Relaxed point defects in Th4Pd15Zn (P4/mmm)

Each is one defect in a periodic cell, named by the atoms that it adds and removes. Nearby atoms may have rearranged, and its site needn't be the most stable one. Unless it was free, the lattice is the bulk crystal's, which may come from another functional.

One interstitial B atom (BPd75Th20Zn5), relaxed in r2SCAN with the lattice free:
101
Lattice="8.351 -4.1755 0 4.1755 8.351 0 0 0 20.3612" pbc="T T T"
Pd 6.217 -2.088 0.001
Zn 4.237 -0.071 0.034
Zn 8.292 0.066 0.034
Pd 6.312 2.083 0.001
Pd 10.442 2.133 0.001
Zn 12.459 4.113 0.034
Zn 4.245 4.233 0.034
Zn 8.352 4.173 0.004
Pd 6.262 6.213 0.001
Pd 2.089 2.085 0.094
Pd 8.32 -2.087 1.8
Pd 2.086 -0.035 1.8
Pd 6.264 -0.002 1.825
Pd 10.443 0.03 1.8
Pd 4.209 2.082 1.8
Pd 8.368 2.1 1.832
Pd 6.279 4.157 1.832
Pd 10.425 4.19 1.832
Pd 8.336 6.246 1.832
Pd 4.176 6.261 1.825
Th 0 0.002 3.769
Th 4.172 -0.003 3.769
Th 8.356 -0.001 3.769
Th 4.177 4.169 3.769
Th 8.352 4.173 3.794
Pd 6.263 -2.085 3.933
Pd 2.089 2.085 3.896
Pd 6.266 2.081 3.933
Pd 10.444 2.087 3.933
Pd 6.259 6.259 3.933
Pd 4.175 -2.088 5.997
Pd 8.356 -2.089 5.987
Pd 2.088 0.002 5.987
Pd 6.264 -0.002 5.992
Pd 4.173 2.085 5.987
Pd 8.353 2.083 5.997
Pd 2.089 4.169 5.987
Pd 6.262 4.172 5.997
Pd 10.442 4.174 5.997
Pd 4.176 6.261 5.992
Th 4.177 -0.001 8.034
Th 8.351 -0.004 8.034
Th 4.175 4.174 8.034
Th 8.352 4.173 8.038
Th 4.178 8.348 8.034
Pd 6.265 -2.09 8.099
Pd 2.089 2.085 8.098
Pd 6.263 2.086 8.099
Pd 10.439 2.084 8.099
Pd 6.265 6.262 8.099
Pd 4.177 -2.09 10.171
Pd 8.352 -2.091 10.17
Pd 2.089 -0.002 10.17
Pd 6.264 -0.002 10.171
Pd 4.176 2.086 10.17
Pd 8.351 2.085 10.171
Pd 2.088 4.173 10.17
Pd 6.264 4.174 10.171
Pd 10.44 4.172 10.171
Pd 4.176 6.261 10.171
Pd 6.265 -2.09 12.249
Pd 6.263 2.085 12.249
Pd 10.44 2.084 12.249
Pd 6.264 6.262 12.249
Th 0.002 0 12.283
Th 4.174 -0.002 12.283
Th 8.354 -0.003 12.283
Pd 2.089 2.085 12.252
Th 4.176 4.171 12.283
Th 8.352 4.173 12.283
Pd 6.264 -0.002 14.341
Pd 8.346 2.093 14.347
Pd 6.271 4.18 14.347
Pd 10.433 4.167 14.347
Pd 4.176 6.261 14.341
Pd 8.358 6.254 14.347
Pd 8.347 -2.09 14.353
Pd 2.089 -0.007 14.353
Pd 4.181 2.085 14.353
Pd 2.089 4.178 14.353
Pd 2.089 2.085 16.33
Pd 6.287 -2.096 16.416
Pd 6.242 2.092 16.416
Pd 10.433 2.063 16.416
Pd 6.271 6.283 16.416
Th 4.212 -0.044 16.543
Th 8.317 0.04 16.543
Th 12.486 4.138 16.543
Th 4.218 4.209 16.543
Th 8.352 4.173 16.576
Pd 6.264 -0.002 18.522
B 2.089 2.085 18.454
Pd 8.364 2.085 18.522
Pd 6.264 4.161 18.522
Pd 10.44 4.185 18.522
Pd 4.176 6.261 18.522
Pd 8.34 6.261 18.522
Pd 8.303 -2.085 18.588
Pd 2.083 -0.051 18.588
Pd 10.445 0.046 18.588
Pd 4.225 2.08 18.588

One interstitial H atom (HPd75Th20Zn5), relaxed in r2SCAN with the lattice free:
101
Lattice="8.3491 -4.1745 0.0003 4.1747 8.3492 0.001 0.0016 0.0016 20.2997" pbc="T T T"
Pd 6.244 -2.089 0
Zn 4.202 -0.028 0.008
Zn 8.327 0.032 0.008
Pd 2.103 2.102 0.004
Pd 6.279 2.084 0.001
Pd 10.436 2.104 0.001
Zn 12.486 4.142 0.012
Zn 4.199 4.193 0.006
Pd 6.259 6.244 0
Pd 8.346 -2.086 1.785
Pd 2.087 -0.004 1.784
Pd 6.263 -0.002 1.802
Pd 10.439 0.009 1.794
Pd 4.185 2.086 1.793
Pd 8.354 2.093 1.807
Pd 6.267 4.168 1.805
Pd 10.429 4.18 1.807
Pd 4.175 6.26 1.803
Pd 8.342 6.256 1.805
Th 0.001 0.002 3.741
Th 4.172 -0.001 3.743
Th 8.351 -0.001 3.744
Th 4.175 4.172 3.747
Th 8.348 4.174 3.757
Pd 6.262 -2.086 3.907
Pd 2.088 2.087 3.894
Pd 6.262 2.084 3.91
Pd 10.439 2.088 3.91
Pd 6.26 6.262 3.908
Pd 4.173 -2.087 5.972
Pd 8.351 -2.088 5.968
Pd 2.087 0.001 5.968
Pd 6.262 -0.001 5.97
Pd 4.173 2.086 5.969
Pd 8.351 2.086 5.973
Pd 2.088 4.172 5.969
Pd 6.261 4.173 5.973
Pd 10.438 4.176 5.973
Pd 4.175 6.262 5.971
Th 4.175 0 8.015
Th 8.348 -0.001 8.016
Th 4.174 4.174 8.016
Th 8.349 4.174 8.017
Th 4.175 8.348 8.016
Pd 6.262 -2.088 8.073
Pd 2.087 2.086 8.073
Pd 6.261 2.087 8.073
Pd 10.436 2.086 8.073
Pd 6.262 6.262 8.073
Pd 8.348 -2.088 10.144
Pd 2.087 -0.001 10.143
Pd 6.261 -0.001 10.144
Pd 4.174 2.087 10.144
Pd 8.348 2.086 10.145
Pd 2.087 4.174 10.144
Pd 6.261 4.174 10.144
Pd 10.436 4.173 10.145
Pd 4.174 6.261 10.145
Pd 8.349 6.261 10.145
Pd 6.262 -2.088 12.217
Pd 2.087 2.086 12.216
Pd 6.261 2.086 12.218
Pd 10.436 2.086 12.219
Pd 6.261 6.261 12.218
Th 4.172 -0.001 12.266
Th 8.35 -0.001 12.266
Th 4.174 4.172 12.267
Th 8.348 4.174 12.265
Th 4.175 8.35 12.267
Pd 8.351 -2.088 14.322
Pd 2.086 0.001 14.322
Pd 6.262 -0.001 14.315
Pd 4.171 2.086 14.322
Pd 8.349 2.088 14.317
Pd 2.087 4.17 14.322
Pd 6.262 4.173 14.318
Pd 10.434 4.175 14.317
Pd 4.174 6.259 14.316
Pd 8.348 6.26 14.318
Pd 6.269 -2.089 16.384
Pd 2.088 2.087 16.374
Pd 6.257 2.088 16.382
Pd 10.434 2.082 16.381
Pd 6.262 6.268 16.385
Th 4.19 -0.015 16.532
Th 8.337 0.016 16.531
Th 4.187 4.185 16.535
Th 8.348 4.176 16.542
Th 12.506 4.157 16.528
Pd 8.325 -2.085 18.502
Pd 2.087 -0.026 18.502
Pd 6.267 -0.002 18.49
Pd 10.44 0.037 18.495
Pd 4.212 2.085 18.495
Pd 8.355 2.091 18.488
Pd 6.264 4.17 18.49
Pd 10.436 4.18 18.487
Pd 4.175 6.263 18.49
Pd 8.344 6.263 18.49
H 1.97 1.971 18.583
Zn 8.35 4.175 20.296

One interstitial N atom (NPd75Th20Zn5), relaxed in r2SCAN with the lattice free:
101
Lattice="8.3831 -4.1915 0 4.1915 8.3831 0 0 0 20.2311" pbc="T T T"
Pd 4.194 -2.097 1.765
Pd 8.386 -2.1 1.778
Pd 2.095 -0.001 1.778
Pd 6.289 -0.003 1.766
Pd 4.192 2.096 1.766
Pd 8.387 2.094 1.766
Pd 2.098 4.191 1.765
Pd 6.29 4.192 1.766
Pd 10.484 4.191 1.778
Pd 4.194 6.29 1.778
Th 0.002 -0.001 3.732
Th 4.197 -0.002 3.715
Th 8.386 0.002 3.715
Th 4.193 4.188 3.715
Th 8.383 4.191 3.715
Pd 6.288 -2.093 3.856
Pd 2.102 2.096 3.856
Pd 6.29 2.095 3.855
Pd 10.478 2.093 3.856
Pd 6.291 6.283 3.856
Pd 4.194 -2.097 5.91
Pd 8.384 -2.071 5.897
Pd 2.124 0.001 5.897
Pd 6.286 0.008 5.914
Pd 4.203 2.099 5.914
Pd 8.376 2.091 5.914
Pd 2.098 4.191 5.91
Pd 6.293 4.181 5.914
Pd 10.456 4.189 5.897
Pd 4.196 6.261 5.897
Th 0.002 -0.001 7.934
Pd 6.27 -2.076 7.992
Th 4.201 -0.002 7.989
Th 8.386 0.006 7.989
Pd 2.119 2.115 7.992
Pd 6.29 2.095 7.998
Pd 10.46 2.075 7.992
Th 4.193 4.184 7.989
Th 8.379 4.192 7.989
Pd 6.309 6.265 7.992
Pd 4.194 -2.097 10.109
Pd 8.374 -1.896 10.109
N 0.002 -0.001 10.109
Pd 2.299 0.01 10.109
Pd 6.274 0.029 10.109
Pd 4.224 2.11 10.109
Pd 8.355 2.08 10.109
Pd 2.098 4.191 10.109
Pd 6.305 4.161 10.109
Pd 10.281 4.179 10.109
Pd 4.205 6.086 10.109
Pd 6.27 -2.076 12.226
Th 4.201 -0.002 12.229
Th 8.386 0.006 12.229
Pd 2.119 2.115 12.226
Pd 6.29 2.095 12.22
Pd 10.46 2.075 12.226
Th 4.193 4.184 12.229
Th 8.379 4.192 12.229
Pd 6.309 6.265 12.226
Th 0.002 -0.001 12.284
Pd 4.194 -2.097 14.307
Pd 8.384 -2.071 14.321
Pd 2.124 0.001 14.321
Pd 6.286 0.008 14.304
Pd 4.203 2.099 14.304
Pd 8.376 2.091 14.304
Pd 2.098 4.191 14.307
Pd 6.293 4.181 14.304
Pd 10.456 4.189 14.321
Pd 4.196 6.261 14.321
Pd 6.288 -2.093 16.362
Pd 2.102 2.096 16.362
Pd 6.29 2.095 16.363
Pd 10.478 2.093 16.362
Pd 6.291 6.283 16.362
Th 0.002 -0.001 16.486
Th 4.197 -0.002 16.503
Th 8.386 0.002 16.503
Th 4.193 4.188 16.503
Th 8.383 4.191 16.503
Pd 8.386 -2.1 18.44
Pd 2.095 -0.001 18.44
Pd 10.484 4.191 18.44
Pd 4.194 6.29 18.44
Pd 4.194 -2.097 18.453
Pd 6.289 -0.003 18.452
Pd 4.192 2.096 18.452
Pd 8.387 2.094 18.452
Pd 2.098 4.191 18.453
Pd 6.29 4.192 18.452
Pd 6.296 -2.104 20.224
Zn 0.002 -0.001 20.224
Zn 4.184 0.001 20.224
Zn 8.384 -0.011 20.224
Pd 2.091 2.088 20.224
Pd 6.29 2.095 20.224
Pd 10.488 2.101 20.224
Zn 4.195 4.201 20.224
Zn 8.396 4.189 20.224
Pd 6.283 6.293 20.224

One interstitial O atom (OPd75Th20Zn5), relaxed in r2SCAN with the lattice free:
101
Lattice="8.3836 -4.1918 0 4.1918 8.3836 0 0 0 20.2361" pbc="T T T"
Pd 4.214 -2.077 1.767
Pd 8.406 -2.08 1.778
Pd 2.115 0.018 1.778
Pd 6.309 0.016 1.768
Pd 4.211 2.115 1.768
Pd 8.408 2.113 1.768
Pd 2.118 4.21 1.767
Pd 6.31 4.212 1.768
Pd 10.504 4.211 1.778
Pd 4.213 6.309 1.778
Th 0.022 0.018 3.731
Th 4.215 0.018 3.716
Th 8.406 0.02 3.716
Th 4.213 4.209 3.716
Th 8.404 4.211 3.716
Pd 6.309 -2.076 3.858
Pd 2.119 2.115 3.858
Pd 6.309 2.114 3.852
Pd 10.5 2.114 3.858
Pd 6.31 6.305 3.858
Pd 4.214 -2.077 5.913
Pd 8.405 -2.062 5.911
Pd 2.133 0.018 5.911
Pd 6.309 0.024 5.913
Pd 4.219 2.114 5.913
Pd 8.4 2.114 5.913
Pd 2.118 4.21 5.913
Pd 6.309 4.204 5.913
Pd 10.486 4.21 5.911
Pd 4.214 6.291 5.911
Th 0.022 0.018 7.948
Pd 6.304 -2.07 8.007
Th 4.231 0.014 7.981
Th 8.409 0.036 7.981
Pd 2.125 2.119 8.007
Pd 6.309 2.114 8
Pd 10.494 2.109 8.007
Th 4.209 4.192 7.981
Th 8.387 4.214 7.981
Pd 6.315 6.299 8.007
Pd 4.214 -2.077 10.111
Pd 8.388 -1.814 10.111
O 0.022 0.018 10.111
Pd 2.381 0.036 10.111
Pd 6.282 0.054 10.111
Pd 4.249 2.142 10.111
Pd 8.37 2.087 10.111
Pd 2.118 4.21 10.111
Pd 6.337 4.175 10.111
Pd 10.238 4.193 10.111
Pd 4.231 6.043 10.111
Pd 6.304 -2.07 12.216
Th 4.231 0.014 12.242
Th 8.409 0.036 12.242
Pd 2.125 2.119 12.216
Pd 6.309 2.114 12.223
Pd 10.494 2.109 12.216
Th 4.209 4.192 12.242
Th 8.387 4.214 12.242
Pd 6.315 6.299 12.216
Th 0.022 0.018 12.275
Pd 4.214 -2.077 14.31
Pd 8.405 -2.062 14.312
Pd 2.133 0.018 14.312
Pd 6.309 0.024 14.31
Pd 4.219 2.114 14.31
Pd 8.4 2.114 14.31
Pd 2.118 4.21 14.31
Pd 6.309 4.204 14.31
Pd 10.486 4.21 14.312
Pd 4.214 6.291 14.312
Pd 6.309 -2.076 16.365
Pd 2.119 2.115 16.365
Pd 6.309 2.114 16.371
Pd 10.5 2.114 16.365
Pd 6.31 6.305 16.365
Th 0.022 0.018 16.492
Th 4.215 0.018 16.507
Th 8.406 0.02 16.507
Th 4.213 4.209 16.507
Th 8.404 4.211 16.507
Pd 8.406 -2.08 18.445
Pd 2.115 0.018 18.445
Pd 10.504 4.211 18.445
Pd 4.213 6.309 18.445
Pd 4.214 -2.077 18.455
Pd 6.309 0.016 18.455
Pd 4.211 2.115 18.455
Pd 8.408 2.114 18.455
Pd 2.118 4.21 18.455
Pd 6.31 4.212 18.455
Pd 6.315 -2.084 20.229
Zn 0.022 0.018 20.229
Zn 4.206 0.02 20.229
Zn 8.403 0.011 20.229
Pd 2.111 2.109 20.229
Pd 6.309 2.114 20.229
Pd 10.508 2.12 20.229
Zn 4.215 4.218 20.229
Zn 8.413 4.208 20.229
Pd 6.304 6.313 20.229

One interstitial P atom (PPd75Th20Zn5), relaxed in r2SCAN with the lattice free:
101
Lattice="8.3479 -4.174 0 4.174 8.3479 0 0 0 20.4683" pbc="T T T"
Pd 8.166 -2.079 1.572
Pd 2.066 -0.185 1.572
Pd 10.446 0.169 1.572
Pd 4.347 2.063 1.572
Pd 6.256 -0.008 1.826
Pd 4.169 6.253 1.826
Pd 8.375 2.091 1.889
Pd 6.268 4.134 1.889
Pd 10.419 4.198 1.889
Pd 8.311 6.241 1.889
P 2.082 2.079 2.299
Th 0.026 0.032 3.781
Th 4.13 0.023 3.781
Th 8.383 -0.038 3.781
Th 4.139 4.127 3.781
Th 8.343 4.166 3.854
Pd 6.267 -2.074 3.957
Pd 6.246 2.059 3.957
Pd 10.451 2.069 3.957
Pd 6.236 6.264 3.957
Pd 2.082 2.079 4.575
Pd 6.256 -0.008 6.033
Pd 8.326 2.079 6.039
Pd 10.43 4.149 6.039
Pd 6.257 4.184 6.039
Pd 4.169 6.253 6.033
Pd 8.361 6.253 6.039
Pd 8.226 -2.099 6.135
Pd 2.086 -0.125 6.135
Pd 10.426 0.109 6.135
Pd 4.287 2.083 6.135
Th 4.182 -0.015 8.133
Th 8.331 0 8.133
Pd 2.082 2.079 8.13
Th 4.177 4.179 8.133
Th 8.343 4.166 8.108
Th 12.51 4.153 8.133
Pd 6.234 -2.101 8.196
Pd 6.279 2.085 8.196
Pd 10.424 2.102 8.196
Pd 6.262 6.231 8.196
Pd 8.348 -2.097 10.245
Pd 2.084 -0.003 10.245
Pd 4.165 2.081 10.245
Pd 2.081 4.161 10.245
Pd 6.256 -0.008 10.26
Pd 8.346 2.082 10.259
Pd 6.259 4.163 10.259
Pd 10.428 4.169 10.259
Pd 4.169 6.253 10.26
Pd 8.34 6.25 10.259
Pd 6.259 -2.093 12.328
Pd 2.082 2.079 12.328
Pd 6.254 2.077 12.328
Pd 10.432 2.076 12.328
Pd 6.254 6.256 12.328
Th 4.168 -0.003 12.381
Th 8.345 -0.013 12.381
Th 4.164 4.164 12.381
Th 8.343 4.166 12.376
Th 4.175 8.342 12.381
Pd 4.163 -2.082 14.418
Pd 8.353 -2.093 14.441
Pd 2.08 0.001 14.441
Pd 6.256 -0.008 14.43
Pd 4.16 2.077 14.441
Pd 8.35 2.066 14.418
Pd 2.084 4.157 14.441
Pd 6.243 4.159 14.418
Pd 10.443 4.173 14.418
Pd 4.169 6.253 14.43
Pd 6.255 -2.075 16.476
Pd 2.082 2.079 16.549
Pd 6.258 2.059 16.476
Pd 10.45 2.081 16.476
Pd 6.237 6.251 16.476
Th 8.343 4.166 16.563
Th 0.003 0.004 16.667
Th 4.157 0 16.667
Th 8.356 -0.016 16.667
Th 4.162 4.154 16.667
Pd 8.405 2.11 18.528
Pd 6.287 4.105 18.528
Pd 10.4 4.228 18.528
Pd 8.282 6.222 18.528
Pd 6.256 -0.008 18.614
Pd 4.169 6.253 18.614
Pd 8.302 -2.077 18.672
Pd 2.065 -0.049 18.672
Pd 10.448 0.034 18.672
Pd 4.211 2.062 18.672
Pd 6.06 -2.121 20.415
Zn 4.23 -0.138 20.383
Zn 8.282 0.122 20.383
Pd 2.082 2.079 20.395
Pd 6.453 2.105 20.415
Pd 10.405 2.276 20.415
Zn 12.387 4.105 20.383
Zn 4.299 4.227 20.383
Zn 8.343 4.166 20.447
Pd 6.282 6.057 20.415

One interstitial F atom (FPd75Th20Zn5), relaxed in r2SCAN with the lattice free:
101
Lattice="8.3803 -4.1902 0 4.1902 8.3803 0 0 0 20.2876" pbc="T T T"
Pd 10.406 -0.004 1.709
Pd 4.179 2.022 1.709
Pd 6.343 4.175 1.709
Pd 4.19 6.34 1.709
Pd 8.363 -2.091 1.785
Pd 2.089 -0.009 1.779
Pd 6.266 -0.02 1.785
Pd 8.374 2.086 1.779
Pd 10.483 4.192 1.785
Pd 8.385 6.263 1.785
Th 4.184 4.181 3.498
Th 8.386 -4.171 3.741
Th 4.173 -0.037 3.741
Th 8.346 0.002 3.741
Th 8.403 4.169 3.741
Pd 6.279 -2.104 3.88
Pd 2.096 2.099 3.876
Pd 6.266 2.093 3.876
Pd 10.483 2.079 3.876
Pd 6.273 6.262 3.876
F 4.184 4.181 5.789
Pd 4.219 -2.075 5.974
Pd 8.34 -2.134 5.974
Pd 2.089 -0.009 5.971
Pd 6.309 -0.044 5.974
Pd 10.188 -0.027 6.002
Pd 4.202 1.804 6.002
Pd 8.374 2.086 5.971
Pd 6.561 4.198 6.002
Pd 10.44 4.215 5.974
Pd 4.167 6.558 6.002
Th 8.38 -4.171 8.04
Th 4.179 -0.037 8.04
Th 8.346 -0.004 8.04
Th 8.402 4.176 8.04
Pd 6.279 -2.104 8.115
Pd 2.102 2.1 8.096
Pd 6.265 2.099 8.096
Pd 10.484 2.073 8.096
Th 4.184 4.181 8.092
Pd 6.266 6.262 8.096
Pd 8.374 -2.101 10.177
Pd 2.089 -0.009 10.175
Pd 6.276 -0.009 10.177
Pd 10.465 -0.008 10.173
Pd 4.183 2.082 10.173
Pd 8.374 2.086 10.175
Pd 6.283 4.18 10.173
Pd 10.473 4.181 10.177
Pd 4.185 6.28 10.173
Pd 8.375 6.273 10.177
Pd 6.279 -2.104 12.242
Pd 2.09 2.087 12.239
Pd 6.278 2.086 12.239
Pd 10.471 2.085 12.239
Pd 6.279 6.275 12.239
Th 4.183 -0.009 12.285
Th 8.375 -0.008 12.285
Th 4.184 4.181 12.286
Th 8.374 4.18 12.285
Th 4.185 8.371 12.285
Pd 8.377 -2.103 14.324
Pd 2.089 -0.009 14.326
Pd 6.278 -0.006 14.324
Pd 4.183 2.09 14.33
Pd 8.374 2.086 14.326
Pd 2.093 4.182 14.33
Pd 6.275 4.18 14.33
Pd 10.47 4.178 14.324
Pd 4.185 6.272 14.33
Pd 8.371 6.275 14.324
Pd 6.279 -2.104 16.371
Pd 2.091 2.09 16.39
Pd 6.275 2.087 16.39
Pd 10.474 2.084 16.39
Pd 6.278 6.272 16.39
Th 4.181 -0.007 16.534
Th 8.377 -0.006 16.534
Th 8.372 4.178 16.534
Th 4.187 8.368 16.534
Th 4.184 4.181 16.571
Pd 8.364 -2.093 18.461
Pd 2.089 -0.009 18.468
Pd 6.268 -0.02 18.461
Pd 10.46 -0.006 18.505
Pd 4.181 2.076 18.505
Pd 8.374 2.086 18.468
Pd 6.289 4.178 18.505
Pd 10.481 4.191 18.461
Pd 4.188 6.286 18.505
Pd 8.385 6.264 18.461
Zn 8.377 -4.136 20.257
Pd 6.279 -2.104 20.268
Zn 4.181 -0.072 20.257
Zn 8.311 -0.006 20.257
Pd 2.056 2.066 20.264
Pd 6.299 2.052 20.264
Pd 10.449 2.119 20.264
Zn 4.184 4.181 20.275
Zn 8.437 4.178 20.257
Pd 6.313 6.296 20.264

One interstitial Cu atom (CuPd75Th20Zn5), relaxed in r2SCAN with the lattice free:
101
Lattice="8.3668 -4.1834 0 4.1834 8.3668 0 0 0 20.3854" pbc="T T T"
Pd 8.121 -2.09 1.617
Pd 2.077 -0.249 1.617
Pd 10.464 0.233 1.617
Pd 4.42 2.074 1.617
Pd 6.271 -0.008 1.803
Pd 4.179 6.267 1.803
Pd 8.386 2.11 1.862
Pd 6.297 4.152 1.862
Pd 10.428 4.199 1.862
Pd 8.339 6.241 1.862
Cu 2.087 2.084 2.348
Th 0.032 0.036 3.736
Th 4.135 0.029 3.736
Th 8.406 -0.045 3.736
Th 4.142 4.132 3.736
Th 8.362 4.176 3.822
Pd 6.267 -2.081 3.93
Pd 6.274 2.065 3.93
Pd 10.473 2.088 3.93
Pd 6.252 6.263 3.93
Pd 2.087 2.084 4.713
Pd 6.271 -0.008 5.999
Pd 8.335 2.091 6.01
Pd 10.447 4.149 6.01
Pd 6.277 4.203 6.01
Pd 4.179 6.267 5.999
Pd 8.389 6.261 6.01
Pd 8.182 -2.106 6.092
Pd 2.094 -0.188 6.092
Pd 10.447 0.172 6.092
Pd 4.359 2.09 6.092
Th 4.191 -0.015 8.081
Th 8.35 -0.001 8.081
Pd 2.087 2.084 8.064
Th 4.186 4.188 8.081
Th 8.362 4.176 8.071
Th 12.539 4.164 8.081
Pd 6.246 -2.105 8.164
Pd 6.295 2.09 8.164
Pd 10.448 2.109 8.164
Pd 6.276 6.242 8.164
Pd 8.37 -2.101 10.194
Pd 2.089 0 10.194
Pd 6.271 -0.008 10.213
Pd 4.171 2.086 10.194
Pd 8.365 2.084 10.214
Pd 2.085 4.168 10.194
Pd 6.27 4.173 10.214
Pd 10.454 4.178 10.214
Pd 4.179 6.267 10.213
Pd 8.36 6.267 10.214
Pd 6.275 -2.098 12.275
Th 4.178 -0.002 12.326
Th 8.363 -0.014 12.326
Pd 2.087 2.084 12.274
Pd 6.266 2.083 12.275
Pd 10.455 2.079 12.275
Th 4.173 4.175 12.326
Th 8.362 4.176 12.322
Pd 6.269 6.272 12.275
Th 4.185 8.36 12.326
Pd 4.175 -2.087 14.359
Pd 8.372 -2.098 14.382
Pd 2.086 0.002 14.382
Pd 6.271 -0.008 14.371
Pd 4.169 2.083 14.382
Pd 8.366 2.071 14.359
Pd 2.088 4.166 14.382
Pd 6.258 4.172 14.359
Pd 10.467 4.179 14.359
Pd 4.179 6.267 14.371
Pd 6.271 -2.081 16.415
Pd 6.27 2.065 16.415
Pd 10.473 2.084 16.415
Pd 6.252 6.268 16.415
Pd 2.087 2.084 16.496
Th 8.362 4.176 16.51
Th 0.005 0.003 16.608
Th 4.168 0.002 16.608
Th 8.373 -0.018 16.608
Th 4.169 4.165 16.608
Pd 6.271 -0.008 18.542
Pd 8.423 2.107 18.456
Pd 6.293 4.115 18.456
Pd 10.431 4.236 18.456
Pd 8.301 6.244 18.456
Pd 4.179 6.267 18.542
Pd 8.309 -2.082 18.609
Pd 2.069 -0.061 18.609
Pd 10.472 0.045 18.609
Pd 4.232 2.066 18.609
Pd 6.068 -2.117 20.314
Zn 4.214 -0.099 20.334
Zn 8.327 0.083 20.334
Pd 2.087 2.084 20.298
Pd 6.473 2.101 20.314
Pd 10.437 2.286 20.314
Zn 12.455 4.141 20.334
Zn 4.27 4.21 20.334
Pd 6.288 6.065 20.314
Zn 8.362 4.176 20.357

One interstitial Ni atom (NiPd75Th20Zn5), relaxed in r2SCAN with the lattice free:
101
Lattice="8.3657 -4.1829 0 4.1829 8.3657 0 0 0 20.3713" pbc="T T T"
Pd 8.142 -2.088 1.6
Pd 2.076 -0.227 1.6
Pd 10.464 0.212 1.6
Pd 4.398 2.072 1.6
Pd 6.27 -0.008 1.794
Pd 8.387 2.108 1.849
Pd 6.294 4.149 1.849
Pd 10.428 4.201 1.849
Pd 8.335 6.242 1.849
Pd 4.178 6.266 1.794
Ni 2.087 2.084 2.452
Th 8.438 -0.076 3.712
Th 0.064 0.069 3.712
Th 4.101 0.061 3.712
Th 4.11 4.098 3.712
Th 8.361 4.175 3.81
Pd 6.253 -2.073 3.909
Pd 6.286 2.057 3.909
Pd 10.479 2.1 3.909
Pd 6.243 6.25 3.909
Pd 2.087 2.084 4.813
Pd 6.27 -0.008 5.983
Pd 8.324 2.093 5.998
Pd 10.443 4.138 5.998
Pd 6.279 4.212 5.998
Pd 4.178 6.266 5.983
Pd 8.398 6.257 5.998
Pd 8.138 -2.11 6.092
Pd 2.097 -0.231 6.092
Pd 10.442 0.216 6.092
Pd 4.402 2.094 6.092
Pd 2.087 2.084 8.035
Th 4.192 -0.014 8.065
Th 8.348 -0.002 8.065
Th 4.184 4.188 8.065
Th 8.361 4.175 8.058
Th 4.172 8.345 8.065
Pd 6.237 -2.107 8.169
Pd 6.302 2.091 8.169
Pd 10.445 2.116 8.169
Pd 6.277 6.234 8.169
Pd 8.371 -2.101 10.184
Pd 2.088 0.002 10.184
Pd 6.27 -0.008 10.207
Pd 4.169 2.085 10.184
Pd 8.365 2.083 10.211
Pd 2.085 4.165 10.184
Pd 6.269 4.171 10.211
Pd 10.453 4.179 10.211
Pd 4.178 6.266 10.207
Pd 8.357 6.267 10.211
Pd 6.275 -2.097 12.271
Th 4.177 -0.002 12.315
Th 8.362 -0.014 12.315
Pd 2.087 2.084 12.269
Pd 6.265 2.082 12.271
Pd 10.454 2.079 12.271
Th 4.172 4.174 12.315
Th 8.361 4.175 12.314
Pd 6.268 6.271 12.271
Th 4.185 8.359 12.315
Pd 4.174 -2.085 14.351
Pd 8.37 -2.098 14.373
Pd 2.085 0.001 14.373
Pd 6.27 -0.008 14.363
Pd 4.169 2.082 14.373
Pd 8.365 2.07 14.351
Pd 2.088 4.166 14.373
Pd 6.256 4.171 14.351
Pd 10.466 4.179 14.351
Pd 4.178 6.266 14.363
Pd 6.271 -2.08 16.408
Pd 6.268 2.064 16.408
Pd 10.472 2.082 16.408
Pd 6.25 6.268 16.408
Pd 2.087 2.084 16.483
Th 8.361 4.175 16.498
Th 0.006 0.006 16.599
Th 4.165 0.003 16.599
Th 8.375 -0.018 16.599
Th 4.168 4.162 16.599
Pd 8.422 2.107 18.445
Pd 6.293 4.114 18.445
Pd 10.429 4.236 18.445
Pd 8.3 6.243 18.445
Pd 6.27 -0.008 18.527
Pd 4.178 6.266 18.527
Pd 8.322 -2.082 18.607
Pd 2.069 -0.047 18.607
Pd 10.47 0.032 18.607
Pd 4.218 2.066 18.607
Pd 6.076 -2.115 20.296
Zn 4.223 -0.107 20.319
Zn 8.317 0.092 20.319
Pd 2.087 2.084 20.339
Pd 6.464 2.099 20.296
Pd 10.437 2.278 20.296
Zn 12.445 4.13 20.319
Zn 4.278 4.22 20.319
Zn 8.361 4.175 20.346
Pd 6.285 6.072 20.296
